Relaxed structures from a DFT study of the reaction O-H* + Si2Cl6 → O-Si(SiCl3)Cl2* + HCl (first ligand exchange; SiCl3 = trichlorosilyl) on hydroxylated monoclinic HfO2(-111), with 2.3 terminal OH and 2.3 bridging OH per nm²

They can include metastable forms and reference structures, such as a clean host or a free molecule. Learned potentials proposed many of the starting structures, and made any amorphous part.

A slab (Cl5H11Hf36O78Si2), relaxed in r2SCAN+rVV10 with the first 45 atoms held:
132
Lattice="11.8704 0 0 -4.9449 11.0328 0 0 0 27.5" pbc="T T F"
H 5.751 0.775 6.004
H 0.148 4.439 6
H 6.411 8.122 6.001
O 6.536 0.742 6.556
O 0.933 4.409 6.553
O 7.196 8.091 6.554
H 7.313 2.317 6.789
H 1.708 5.995 6.787
H -3.897 9.674 6.787
O 7.827 3.063 7.194
O 2.221 6.74 7.193
O -3.384 10.418 7.194
O 10.59 0.437 7.717
O 4.985 4.115 7.717
O -0.62 7.793 7.717
O 4.18 0.523 7.891
O -1.425 4.201 7.891
O 4.84 7.878 7.891
O 1.743 1.992 8.309
Hf 9.5 2.307 8.263
O 8.008 5.67 8.308
Hf 3.895 5.984 8.263
O 2.403 9.348 8.307
Hf -1.71 9.662 8.263
Hf 6.26 0.164 8.485
O 8.253 0.694 8.528
Hf 3.756 2.563 8.468
Hf 0.655 3.841 8.484
O 2.648 4.372 8.528
Hf -1.849 6.241 8.467
Hf 6.92 7.519 8.484
O -2.957 8.05 8.527
Hf 4.416 9.918 8.467
Hf 0.508 0.409 8.787
Hf 6.774 4.087 8.787
Hf 1.168 7.764 8.787
O 5.817 2.116 9.188
O 0.213 5.793 9.187
O 6.478 9.47 9.187
O -0.556 2.245 9.378
O 5.71 5.923 9.378
O 0.104 9.6 9.378
O 8.502 3.201 9.728
O 2.897 6.879 9.728
O -2.708 10.556 9.728
O 3.689 2.755 10.433
O -1.905 6.443 10.434
O 4.352 10.106 10.43
O 6.6 0.137 10.782
O 1.013 3.811 10.787
O 7.273 7.508 10.799
O 0.209 0.295 10.937
O 6.473 3.992 10.944
O 0.865 7.652 10.933
Hf 5.488 1.98 11.294
Hf -0.105 5.645 11.281
Hf 6.149 9.331 11.297
Hf 0.387 9.623 11.541
Hf -0.266 2.267 11.55
O -1.368 4.084 11.618
Hf 5.994 5.968 11.596
O 4.883 7.769 11.627
O 4.225 0.409 11.66
O 9.63 1.679 11.653
Hf 8.517 3.495 11.734
O 4.024 5.363 11.689
O -1.595 9.03 11.651
Hf 2.913 7.169 11.757
Hf -2.703 10.832 11.759
Hf 8.358 0.126 11.962
Hf 2.757 3.798 11.982
Hf -2.853 7.482 11.993
O 8.061 5.482 12.342
O 1.777 1.765 12.378
O 2.412 9.141 12.362
O 7.242 1.96 12.459
O 1.64 5.633 12.495
O -3.99 9.308 12.524
O 4.546 3.025 12.824
O -1.037 6.68 12.821
O 5.209 10.371 12.835
O -0.287 2.498 13.585
O 6.032 6.25 13.635
O 0.306 9.801 13.585
O 8.815 3.49 13.893
O 7.999 0.012 14.031
O 3.219 7.194 13.97
O -2.41 10.8 13.977
O 2.414 3.641 14.07
O -3.106 7.395 14.116
Hf 1.47 1.665 14.517
Hf 7.744 5.313 14.451
Hf 2.102 9.024 14.495
O 5.599 1.386 14.62
O 0.024 5.026 14.698
Hf 7.601 1.922 14.785
Hf 4.493 3.232 14.786
Hf 2.022 5.582 14.82
Hf -1.049 6.792 14.767
O 6.239 8.726 14.778
Hf 5.118 10.595 14.791
O 6.513 3.729 14.915
Hf -3.712 9.271 14.869
O 0.224 0.088 15.012
Hf -1.259 3.439 15.049
O 0.913 7.416 15.029
Hf -0.554 10.916 14.997
Hf 4.966 7.171 15.201
O 9.65 1.561 15.402
O 4.075 5.2 15.354
O -2.297 5.316 15.442
O 3.878 9.115 15.453
O 3.283 1.673 15.553
O -1.497 8.927 15.602
O 0.435 2.7 16.093
O 6.763 6.096 16.129
O 1.049 10.094 16.077
H 0.949 3.44 16.516
H 1.579 10.825 16.503
H -1.469 8.776 16.565
O 7.217 1.336 16.682
O 1.717 4.999 16.726
O -3.836 8.851 16.85
H 7.874 1.44 17.375
H 2.443 5.052 17.355
Si 7.041 5.86 17.723
Cl 4.818 7.646 17.651
Cl 8.526 4.358 17.955
Si 8.093 7.925 18.152
Cl -1.717 7.476 18.376
Cl 5.588 4.825 18.753
Cl 7.548 8.909 19.844

A slab (Cl6H12Hf36O78Si2), relaxed in r2SCAN+rVV10 with the first 45 atoms held:
134
Lattice="11.8704 0 0 -4.9449 11.0328 0 0 0 27.5" pbc="T T F"
H 5.751 0.775 6.004
H 0.148 4.439 6
H 6.411 8.122 6.001
O 6.536 0.742 6.556
O 0.933 4.409 6.553
O 7.196 8.091 6.554
H 7.313 2.317 6.789
H 1.708 5.995 6.787
H -3.897 9.674 6.787
O 7.827 3.063 7.194
O 2.221 6.74 7.193
O -3.384 10.418 7.194
O 10.59 0.437 7.717
O 4.985 4.115 7.717
O -0.62 7.793 7.717
O 4.18 0.523 7.891
O -1.425 4.201 7.891
O 4.84 7.878 7.891
O 1.743 1.992 8.309
Hf 9.5 2.307 8.263
O 8.008 5.67 8.308
Hf 3.895 5.984 8.263
O 2.403 9.348 8.307
Hf -1.71 9.662 8.263
Hf 6.26 0.164 8.485
O 8.253 0.694 8.528
Hf 3.756 2.563 8.468
Hf 0.655 3.841 8.484
O 2.648 4.372 8.528
Hf -1.849 6.241 8.467
Hf 6.92 7.519 8.484
O -2.957 8.05 8.527
Hf 4.416 9.918 8.467
Hf 0.508 0.409 8.787
Hf 6.774 4.087 8.787
Hf 1.168 7.764 8.787
O 5.817 2.115 9.188
O 0.213 5.793 9.187
O 6.478 9.47 9.187
O -0.555 2.245 9.378
O 5.71 5.923 9.378
O 0.105 9.6 9.378
O 8.502 3.201 9.728
O 2.897 6.879 9.728
O -2.708 10.556 9.728
O 3.706 2.767 10.432
O -1.898 6.476 10.434
O 4.367 10.137 10.432
O 6.615 0.159 10.806
O 1.014 3.813 10.791
O 7.29 7.532 10.786
O 6.47 3.978 10.945
O 0.855 7.663 10.941
O 0.207 0.296 10.955
Hf 5.496 1.981 11.29
Hf -0.113 5.656 11.292
Hf 6.159 9.331 11.278
O -1.387 4.088 11.537
Hf 5.996 5.976 11.528
O 4.872 7.765 11.538
O 4.221 0.413 11.601
Hf -0.28 2.283 11.59
Hf 0.385 9.644 11.589
O 9.623 1.664 11.699
Hf 8.524 3.508 11.731
O 4.037 5.35 11.712
Hf 2.899 7.17 11.749
O -1.583 9.041 11.704
Hf -2.691 10.853 11.767
Hf 8.358 0.104 11.995
Hf 2.749 3.8 11.974
Hf -2.834 7.482 11.997
O 8.042 5.505 12.317
O 2.41 9.148 12.338
O 1.773 1.779 12.379
O 7.239 1.955 12.545
O 1.621 5.635 12.484
O -3.982 9.323 12.555
O 4.534 2.934 12.847
O -1.063 6.642 12.866
O 5.172 10.24 12.852
O 6.048 6.39 13.54
O -0.282 2.623 13.599
O 0.36 9.946 13.645
O 8.886 3.553 13.808
O 3.22 7.184 13.897
O 2.426 3.718 14.043
O -2.309 10.824 14.003
O -3.109 7.421 14.117
O 3.046 11.004 14.087
Hf 7.766 5.386 14.433
Hf 1.437 1.733 14.499
Hf 2.14 9.024 14.477
Hf 7.71 2.023 14.721
O 6.514 3.827 14.705
O 0.233 0.114 14.839
Hf 4.512 3.297 14.779
O -0.022 5.044 14.849
Hf 1.973 5.595 14.822
Hf -1.071 6.819 14.848
Hf -3.603 9.353 14.794
Hf 5.149 10.513 14.79
O 0.909 7.431 14.932
Hf 5.012 7.139 15.049
O 6.358 8.751 15.036
O 5.742 1.498 15.096
O 9.721 1.425 15.172
Hf -1.369 3.44 15.188
Hf -0.508 11.002 15.194
O 3.284 1.782 15.423
O 4.083 5.265 15.391
O -2.354 5.346 15.482
O 3.935 8.957 15.542
O -1.649 8.802 15.835
O 0.406 2.671 16.125
O 6.629 6.207 16.06
O 1.185 9.98 16.062
O 8.576 3.04 16.415
H 0.92 3.406 16.549
O 1.762 4.973 16.73
H 7.186 6.649 16.733
H 8.151 3.772 16.876
H 1.033 9.496 16.892
O -3.49 9.699 16.919
H 2.52 4.96 17.319
H -4.036 10.201 17.543
Si -2.019 8.893 17.563
Cl 3.97 0.079 17.655
Cl -3.043 6.977 17.843
Cl -0.08 7.923 18.038
Si -2.467 9.478 19.843
Cl -4.027 10.879 19.761
Cl -0.935 10.351 20.88
Cl -3.146 7.976 21.057

A slab (Cl6H12Hf36O78Si2), relaxed in r2SCAN+rVV10 with the first 45 atoms held:
134
Lattice="11.8704 0 0 -4.9449 11.0328 0 0 0 27.5" pbc="T T F"
H 5.751 0.775 6.004
H 0.148 4.439 6
H 6.411 8.122 6.001
O 6.536 0.742 6.556
O 0.933 4.409 6.553
O 7.196 8.091 6.554
H 7.313 2.317 6.789
H 1.708 5.995 6.787
H -3.897 9.674 6.787
O 7.827 3.063 7.194
O 2.221 6.74 7.193
O -3.384 10.418 7.194
O 10.59 0.437 7.717
O 4.985 4.115 7.717
O -0.62 7.793 7.717
O 4.18 0.523 7.891
O -1.425 4.201 7.891
O 4.84 7.878 7.891
O 1.743 1.992 8.309
Hf 9.5 2.307 8.263
O 8.008 5.67 8.308
Hf 3.895 5.984 8.263
O 2.403 9.348 8.307
Hf -1.71 9.662 8.263
Hf 6.26 0.164 8.485
O 8.253 0.694 8.528
Hf 3.756 2.563 8.468
Hf 0.655 3.841 8.484
O 2.648 4.372 8.528
Hf -1.849 6.241 8.467
Hf 6.92 7.519 8.484
O -2.957 8.05 8.527
Hf 4.416 9.918 8.467
Hf 0.508 0.409 8.787
Hf 6.774 4.087 8.787
Hf 1.168 7.764 8.787
O 5.817 2.115 9.188
O 0.213 5.793 9.187
O 6.478 9.47 9.187
O -0.555 2.245 9.378
O 5.71 5.923 9.378
O 0.105 9.6 9.378
O 8.502 3.201 9.728
O 2.897 6.879 9.728
O -2.708 10.556 9.728
O 3.695 2.755 10.424
O -1.906 6.462 10.444
O 4.373 10.136 10.432
O 6.603 0.137 10.79
O 1.007 3.822 10.778
O 7.294 7.52 10.803
O 0.21 0.287 10.948
O 6.476 3.99 10.936
O 0.856 7.662 10.943
Hf 5.494 1.975 11.288
Hf -0.123 5.66 11.304
Hf 6.156 9.331 11.293
Hf -0.263 2.275 11.539
Hf 6 5.971 11.533
O 4.224 0.409 11.639
O -1.384 4.086 11.586
O 4.877 7.773 11.554
Hf 0.379 9.633 11.592
O 9.642 1.667 11.69
Hf 8.516 3.489 11.75
O 4.03 5.372 11.679
Hf 2.9 7.182 11.741
O -1.6 9.027 11.681
Hf -2.689 10.839 11.76
Hf 8.358 0.119 11.974
Hf 2.756 3.815 11.953
Hf -2.835 7.462 12.027
O 2.417 9.166 12.339
O 1.787 1.775 12.352
O 8.045 5.473 12.365
O 7.239 1.947 12.466
O 1.628 5.641 12.478
O -3.983 9.311 12.574
O 4.549 3.023 12.805
O -1.068 6.644 12.895
O 5.191 10.275 12.868
O 6.042 6.362 13.548
O -0.256 2.593 13.551
O 0.306 9.818 13.646
O 8.825 3.483 13.896
O 3.228 7.199 13.884
O 2.422 3.703 14.022
O -2.337 10.833 13.994
O 8.04 0.005 14.064
O -3.126 7.388 14.157
Hf 1.485 1.714 14.481
Hf 7.748 5.351 14.484
Hf 2.126 9.021 14.464
O 5.608 1.428 14.705
O 0.217 0.14 14.839
Hf 7.612 1.935 14.806
Hf 4.498 3.281 14.755
O 0.007 5.048 14.787
Hf 2.002 5.607 14.793
Hf -3.629 9.351 14.796
Hf 5.136 10.582 14.816
O 6.512 3.786 14.861
Hf -1.075 6.805 14.898
O 0.916 7.423 14.918
Hf -1.252 3.435 15.045
Hf 5.005 7.162 15.036
O 6.329 8.793 15.043
Hf -0.538 10.971 15.159
O 9.689 1.546 15.405
O 4.072 5.276 15.356
O 3.274 1.787 15.462
O -2.345 5.251 15.524
O 3.926 9.005 15.528
O -1.677 8.803 15.79
O 6.586 6.231 16.049
O 1.22 10.068 15.995
O 0.444 2.684 16.082
H 0.961 3.43 16.497
O 7.316 1.586 16.747
O 1.755 4.953 16.693
H 1.645 10.612 16.675
H 7.129 6.653 16.75
O -3.446 9.765 16.912
H 2.497 4.939 17.303
H 8.028 1.643 17.389
Si -2.004 8.866 17.527
Cl 4.06 0.032 17.636
H -3.981 10.246 17.56
Cl 8.667 7.045 17.835
Cl -0.188 7.664 17.838
Si -2.329 9.414 19.833
Cl -3.88 10.825 19.837
Cl -0.742 10.251 20.816
Cl -2.956 7.898 21.056

A slab (Cl6H12Hf36O78Si2), relaxed in r2SCAN+rVV10 with the first 45 atoms held:
134
Lattice="11.8704 0 0 -4.9449 11.0328 0 0 0 27.5" pbc="T T F"
H 5.751 0.775 6.004
H 0.148 4.439 6
H 6.411 8.122 6.001
O 6.536 0.742 6.556
O 0.933 4.409 6.553
O 7.196 8.091 6.554
H 7.313 2.317 6.789
H 1.708 5.995 6.787
H -3.897 9.674 6.787
O 7.827 3.063 7.194
O 2.221 6.74 7.193
O -3.384 10.418 7.194
O 10.59 0.437 7.717
O 4.985 4.115 7.717
O -0.62 7.793 7.717
O 4.18 0.523 7.891
O -1.425 4.201 7.891
O 4.84 7.878 7.891
O 1.743 1.992 8.309
Hf 9.5 2.307 8.263
O 8.008 5.67 8.308
Hf 3.895 5.984 8.263
O 2.403 9.348 8.307
Hf -1.71 9.662 8.263
Hf 6.26 0.164 8.485
O 8.253 0.694 8.528
Hf 3.756 2.563 8.468
Hf 0.655 3.841 8.484
O 2.648 4.372 8.528
Hf -1.849 6.241 8.467
Hf 6.92 7.519 8.484
O -2.957 8.05 8.527
Hf 4.416 9.918 8.467
Hf 0.508 0.409 8.787
Hf 6.774 4.087 8.787
Hf 1.168 7.764 8.787
O 5.817 2.115 9.188
O 0.213 5.793 9.187
O 6.478 9.47 9.187
O -0.555 2.245 9.378
O 5.71 5.923 9.378
O 0.105 9.6 9.378
O 8.502 3.201 9.728
O 2.897 6.879 9.728
O -2.708 10.556 9.728
O 3.703 2.771 10.433
O -1.902 6.449 10.432
O 4.36 10.126 10.439
O 6.62 0.141 10.798
O 1.011 3.828 10.78
O 7.271 7.523 10.798
O 0.208 0.297 10.945
O 6.467 3.978 10.942
O 0.862 7.655 10.938
Hf 5.499 1.979 11.296
Hf -0.109 5.652 11.293
Hf 6.131 9.344 11.31
Hf -0.267 2.281 11.543
O 4.227 0.414 11.599
O -1.385 4.092 11.59
Hf 5.993 5.967 11.562
O 4.876 7.766 11.6
Hf 0.391 9.632 11.55
O 9.634 1.673 11.691
Hf 8.512 3.489 11.744
O 4.027 5.36 11.69
O -1.596 9.039 11.671
Hf -2.689 10.866 11.741
Hf 2.905 7.169 11.76
Hf 8.375 0.106 12.012
Hf 2.758 3.8 11.981
Hf -2.843 7.468 11.971
O 1.779 1.804 12.343
O 8.031 5.477 12.326
O 2.416 9.141 12.367
O 7.242 1.945 12.504
O 1.628 5.628 12.5
O -3.976 9.314 12.54
O 4.546 2.997 12.845
O -1.058 6.676 12.848
O 5.196 10.307 12.887
O -0.254 2.599 13.557
O 6.002 6.279 13.604
O 0.337 9.868 13.588
O 8.813 3.538 13.895
O 3.208 7.175 13.936
O -2.37 10.887 13.894
O 2.437 3.674 14.08
O -3.175 7.348 14.072
O 3.07 11.011 14.099
Hf 1.477 1.706 14.492
Hf 7.755 5.344 14.464
Hf 2.119 9.027 14.507
O 5.585 1.381 14.745
O -0.007 5.087 14.749
Hf -3.634 9.325 14.684
O 0.25 0.118 14.83
Hf 7.592 1.926 14.796
Hf 4.497 3.211 14.809
Hf 1.99 5.606 14.819
Hf -1.115 6.885 14.812
O 6.51 3.751 14.948
O 6.296 8.758 14.915
Hf 5.134 10.584 14.905
Hf -1.255 3.48 15.029
O 0.886 7.455 15.011
Hf 5.002 7.146 15.126
Hf -0.6 10.834 15.059
O 9.659 1.603 15.348
O 4.068 5.239 15.432
O -1.663 8.925 15.481
O 3.893 8.994 15.516
O 3.258 1.664 15.57
O -2.341 5.338 15.558
O 6.753 6.276 16.033
O 0.419 2.706 16.08
O 1.066 10.061 16.101
H 0.93 3.44 16.512
H 1.588 10.804 16.507
O 7.322 1.323 16.716
O 1.7 5.015 16.737
H 7.04 6.227 16.954
O -3.825 9.211 16.972
H -2.961 8.798 17.155
H 8.092 1.254 17.287
H 2.469 4.986 17.311
Cl 5.743 10.726 17.526
Cl 5.157 7.737 18.053
Si 6.948 8.886 18.237
Cl 8.13 7.107 18.785
Cl 1.509 0.634 19.757
Si 7.265 10.064 20.248
Cl 5.487 10.698 21.01
Cl -3.653 9.005 21.697

A slab (Cl6H12Hf36O78Si2), relaxed in r2SCAN+rVV10 with the first 45 atoms held:
134
Lattice="11.8704 0 0 -4.9449 11.0328 0 0 0 27.5" pbc="T T F"
H 5.751 0.775 6.004
H 0.148 4.439 6
H 6.411 8.122 6.001
O 6.536 0.742 6.556
O 0.933 4.409 6.553
O 7.196 8.091 6.554
H 7.313 2.317 6.789
H 1.708 5.995 6.787
H -3.897 9.674 6.787
O 7.827 3.063 7.194
O 2.221 6.74 7.193
O -3.384 10.418 7.194
O 10.59 0.437 7.717
O 4.985 4.115 7.717
O -0.62 7.793 7.717
O 4.18 0.523 7.891
O -1.425 4.201 7.891
O 4.84 7.878 7.891
O 1.743 1.992 8.309
Hf 9.5 2.307 8.263
O 8.008 5.67 8.308
Hf 3.895 5.984 8.263
O 2.403 9.348 8.307
Hf -1.71 9.662 8.263
Hf 6.26 0.164 8.485
O 8.253 0.694 8.528
Hf 3.756 2.563 8.468
Hf 0.655 3.841 8.484
O 2.648 4.372 8.528
Hf -1.849 6.241 8.467
Hf 6.92 7.519 8.484
O -2.957 8.05 8.527
Hf 4.416 9.918 8.467
Hf 0.508 0.409 8.787
Hf 6.774 4.087 8.787
Hf 1.168 7.764 8.787
O 5.817 2.116 9.188
O 0.213 5.793 9.187
O 6.478 9.47 9.187
O -0.556 2.245 9.378
O 5.71 5.923 9.378
O 0.104 9.6 9.378
O 8.502 3.201 9.728
O 2.897 6.879 9.728
O -2.708 10.556 9.728
O 3.698 2.764 10.435
O -1.907 6.442 10.433
O 4.359 10.124 10.436
O 6.615 0.148 10.789
O 1.008 3.825 10.788
O 7.272 7.505 10.787
O 0.205 0.301 10.94
O 6.47 3.976 10.938
O 0.865 7.654 10.937
Hf 5.493 1.976 11.296
Hf -0.114 5.653 11.295
Hf 6.148 9.335 11.3
Hf 5.997 5.955 11.543
Hf 0.393 9.632 11.544
O 4.226 0.413 11.619
Hf -0.269 2.278 11.558
O -1.381 4.091 11.615
O 4.883 7.768 11.615
O 9.627 1.681 11.686
O 4.019 5.358 11.675
O -1.585 9.037 11.674
Hf 8.514 3.496 11.753
Hf 2.906 7.171 11.751
Hf -2.699 10.851 11.751
Hf 8.365 0.114 11.993
Hf 2.755 3.796 11.985
Hf -2.85 7.476 11.981
O 1.769 1.794 12.357
O 8.033 5.472 12.352
O 2.429 9.146 12.355
O 7.24 1.951 12.507
O 1.628 5.626 12.506
O -3.975 9.309 12.505
O 4.552 3.008 12.845
O -1.053 6.684 12.844
O 5.209 10.354 12.857
O -0.273 2.553 13.592
O 5.983 6.216 13.573
O 0.378 9.883 13.575
O 8.808 3.534 13.929
O 3.195 7.193 13.918
O -2.405 10.88 13.921
O 2.427 3.659 14.082
O -3.183 7.344 14.071
O 3.079 11.004 14.088
Hf 1.472 1.68 14.506
Hf 7.731 5.363 14.505
Hf 2.129 9.03 14.509
O 5.599 1.39 14.736
Hf 7.595 1.925 14.796
Hf 4.498 3.211 14.807
O -0.013 5.069 14.764
Hf 1.983 5.601 14.801
Hf -1.113 6.896 14.806
O 6.256 8.745 14.76
Hf -3.622 9.28 14.801
Hf 5.151 10.564 14.832
O 0.247 0.094 15
O 6.51 3.771 15.002
Hf 5.003 7.14 15.038
O 0.902 7.446 15.009
Hf -0.596 10.822 15.032
Hf -1.266 3.473 15.07
O 9.667 1.562 15.365
O 4.057 5.243 15.409
O -1.548 8.926 15.409
O 3.271 1.667 15.568
O -2.353 5.369 15.557
O 3.912 8.999 15.571
O 0.438 2.7 16.114
O 6.679 6.383 16.098
O 1.078 10.067 16.099
H 0.956 3.465 16.492
H 7.202 7.134 16.493
H 1.597 10.817 16.494
O 7.316 1.333 16.725
O 1.709 4.994 16.731
O 7.983 8.64 16.725
H -3.077 8.589 17.239
H 8.107 1.291 17.267
H 2.51 4.944 17.259
Cl 5.4 10.494 17.878
Cl 9.827 3.601 18.012
Cl 1.724 0.509 18.141
Si -0.122 0.499 18.965
Si -0.858 2.683 19.428
Cl 0.762 3.841 19.788
Cl 6.925 10.593 20.767
Cl 9.843 2.583 21.09

A slab (H12Hf36O78), relaxed in r2SCAN+rVV10 with the first 45 atoms held:
126
Lattice="11.8704 0 0 -4.9449 11.0328 0 0 0 27.5" pbc="T T F"
H 5.751 0.775 6.004
H 0.148 4.439 6
H 6.411 8.122 6.001
O 6.536 0.742 6.556
O 0.933 4.409 6.553
O 7.196 8.091 6.554
H 7.313 2.317 6.789
H 1.708 5.995 6.787
H -3.897 9.674 6.787
O 7.827 3.063 7.194
O 2.221 6.74 7.193
O -3.384 10.418 7.194
O 10.59 0.437 7.717
O 4.985 4.115 7.717
O -0.62 7.793 7.717
O 4.18 0.523 7.891
O -1.425 4.201 7.891
O 4.84 7.878 7.891
O 1.743 1.992 8.309
Hf 9.5 2.307 8.263
O 8.008 5.67 8.308
Hf 3.895 5.984 8.263
O 2.403 9.348 8.307
Hf -1.71 9.662 8.263
Hf 6.26 0.164 8.485
O 8.253 0.694 8.528
Hf 3.756 2.563 8.468
Hf 0.655 3.841 8.484
O 2.648 4.372 8.528
Hf -1.849 6.241 8.467
Hf 6.92 7.519 8.484
O -2.957 8.05 8.527
Hf 4.416 9.918 8.467
Hf 0.508 0.409 8.787
Hf 6.774 4.087 8.787
Hf 1.168 7.764 8.787
O 5.817 2.116 9.188
O 0.213 5.793 9.187
O 6.478 9.47 9.187
O -0.556 2.245 9.378
O 5.71 5.923 9.378
O 0.104 9.6 9.378
O 8.502 3.201 9.728
O 2.897 6.879 9.728
O -2.708 10.556 9.728
O 3.699 2.769 10.435
O -1.907 6.449 10.436
O 4.359 10.119 10.434
O 6.612 0.147 10.785
O 1.008 3.827 10.788
O 7.276 7.501 10.789
O 0.206 0.299 10.939
O 6.472 3.978 10.939
O 0.864 7.655 10.939
Hf 5.49 1.977 11.297
Hf -0.116 5.656 11.298
Hf 6.154 9.33 11.294
Hf -0.266 2.277 11.547
Hf 5.999 5.953 11.547
Hf 0.392 9.632 11.548
O 4.223 0.413 11.615
O -1.38 4.09 11.616
O 4.888 7.767 11.619
O 9.627 1.679 11.678
O 4.022 5.36 11.679
O -1.585 9.037 11.685
Hf 8.513 3.492 11.75
Hf 2.907 7.173 11.751
Hf -2.7 10.85 11.754
Hf 8.359 0.117 11.983
Hf 2.756 3.797 11.987
Hf -2.851 7.475 11.996
O 1.771 1.796 12.356
O 8.038 5.469 12.358
O 2.432 9.147 12.355
O 7.236 1.95 12.501
O 1.632 5.63 12.504
O -3.975 9.306 12.507
O 4.552 3.008 12.848
O 5.211 10.356 12.842
O -1.062 6.68 12.852
O -0.277 2.536 13.578
O 5.992 6.212 13.581
O 0.395 9.908 13.575
O 8.805 3.519 13.92
O 3.206 7.203 13.923
O -2.41 10.891 13.928
O 2.429 3.66 14.085
O -3.196 7.329 14.102
O 3.088 11.015 14.08
Hf 1.473 1.683 14.515
Hf 7.746 5.348 14.506
Hf 2.13 9.037 14.513
O 5.596 1.392 14.741
O -0.003 5.063 14.745
Hf 7.59 1.924 14.806
Hf 4.496 3.21 14.812
Hf 1.987 5.604 14.809
Hf -1.111 6.886 14.817
O 6.258 8.749 14.771
Hf -3.602 9.288 14.823
Hf 5.153 10.569 14.8
O 0.237 0.098 14.999
Hf -1.255 3.465 15.041
O 6.51 3.771 15.006
Hf 5.006 7.145 15.031
O 0.909 7.447 14.998
Hf -0.598 10.821 15.041
O -1.525 8.904 15.335
O 9.664 1.565 15.408
O 4.066 5.249 15.411
O 3.267 1.667 15.575
O -2.341 5.328 15.573
O 3.923 9.023 15.577
O 0.419 2.71 16.105
O 6.696 6.385 16.112
O 1.079 10.066 16.099
H 0.934 3.459 16.506
H 7.247 7.082 16.524
H 1.593 10.814 16.506
O 7.303 1.335 16.731
O 1.706 5.008 16.733
O -3.768 8.899 16.79
H 8.087 1.302 17.286
H 2.49 4.969 17.286
H 7.358 9.201 17.314

A slab (Cl5H11Hf36O78Si2), relaxed in r2SCAN+rVV10 with the first 45 atoms held:
132
Lattice="11.8704 0 0 -4.9449 11.0328 0 0 0 27.5" pbc="T T F"
H 5.751 0.775 6.004
H 0.148 4.439 6
H 6.411 8.122 6.001
O 6.536 0.742 6.556
O 0.933 4.409 6.553
O 7.196 8.091 6.554
H 7.313 2.317 6.789
H 1.708 5.995 6.787
H -3.897 9.674 6.787
O 7.827 3.063 7.194
O 2.221 6.74 7.193
O -3.384 10.418 7.194
O 10.59 0.437 7.717
O 4.985 4.115 7.717
O -0.62 7.793 7.717
O 4.18 0.523 7.891
O -1.425 4.201 7.891
O 4.84 7.878 7.891
O 1.743 1.992 8.309
Hf 9.5 2.307 8.263
O 8.008 5.67 8.308
Hf 3.895 5.984 8.263
O 2.403 9.348 8.307
Hf -1.71 9.662 8.263
Hf 6.26 0.164 8.485
O 8.253 0.694 8.528
Hf 3.756 2.563 8.468
Hf 0.655 3.841 8.484
O 2.648 4.372 8.528
Hf -1.849 6.241 8.467
Hf 6.92 7.519 8.484
O -2.957 8.05 8.527
Hf 4.416 9.918 8.467
Hf 0.508 0.409 8.787
Hf 6.774 4.087 8.787
Hf 1.168 7.764 8.787
O 5.817 2.116 9.188
O 0.213 5.793 9.187
O 6.478 9.47 9.187
O -0.556 2.245 9.378
O 5.71 5.923 9.378
O 0.104 9.6 9.378
O 8.502 3.201 9.728
O 2.897 6.879 9.728
O -2.708 10.556 9.728
O 3.695 2.754 10.431
O -1.909 6.444 10.436
O 4.358 10.119 10.433
O 6.604 0.14 10.789
O 1.008 3.816 10.785
O 7.282 7.506 10.798
O 0.209 0.293 10.941
O 6.476 3.984 10.938
O 0.863 7.662 10.941
Hf 5.493 1.975 11.291
Hf -0.116 5.655 11.3
Hf 6.15 9.332 11.293
Hf -0.267 2.271 11.541
Hf 5.999 5.962 11.543
O 4.226 0.411 11.639
O -1.38 4.083 11.609
O 4.883 7.773 11.606
Hf 0.385 9.632 11.587
O 9.626 1.675 11.665
Hf 8.513 3.49 11.75
O 4.023 5.367 11.668
Hf 2.901 7.18 11.748
O -1.591 9.03 11.677
Hf -2.689 10.843 11.754
Hf 8.357 0.121 11.978
Hf 2.758 3.807 11.967
Hf -2.828 7.457 12.004
O 1.781 1.777 12.363
O 8.042 5.472 12.368
O 2.412 9.16 12.363
O 7.231 1.945 12.489
O 1.634 5.637 12.486
O -3.976 9.305 12.521
O 4.561 3.027 12.825
O 5.204 10.355 12.847
O -1.051 6.653 12.857
O -0.28 2.525 13.566
O 5.996 6.243 13.575
O 0.314 9.848 13.64
O 8.801 3.481 13.897
O 3.214 7.198 13.907
O 2.423 3.687 14.043
O -2.377 10.84 13.979
O -3.116 7.361 14.123
O 3.084 11.025 14.076
Hf 1.472 1.689 14.501
Hf 7.735 5.344 14.498
Hf 2.108 9.033 14.503
O 5.599 1.417 14.738
O -0.001 5.037 14.739
Hf 7.598 1.927 14.811
Hf 4.498 3.262 14.779
Hf 1.998 5.601 14.796
O 6.25 8.76 14.754
Hf -3.682 9.303 14.755
Hf 5.125 10.573 14.81
Hf -1.078 6.791 14.869
O 0.226 0.103 14.979
Hf -1.266 3.428 15.038
O 6.517 3.782 14.982
Hf 4.995 7.151 15.039
O 0.912 7.426 14.955
Hf -0.575 10.928 15.147
O 9.666 1.556 15.412
O 4.07 5.263 15.394
O 3.268 1.761 15.496
O 9.511 5.248 15.521
O 3.922 9.013 15.559
O -1.548 8.916 15.663
O 0.43 2.699 16.083
O 6.687 6.377 16.09
O 1.162 10.077 16.065
H 0.943 3.448 16.494
H 1.657 10.782 16.55
H 7.203 7.045 16.582
O 7.307 1.389 16.739
O 1.717 4.975 16.702
O -3.716 8.729 16.721
H 8.053 1.401 17.345
H 2.463 4.959 17.306
Si -2.182 8.787 17.297
Cl -0.899 6.992 17.557
Cl -1.351 10.835 17.68
Si -2.87 8.617 19.536
Cl 7.918 6.875 19.722
Cl -4.123 10.169 20.018
Cl -1.357 8.578 20.914
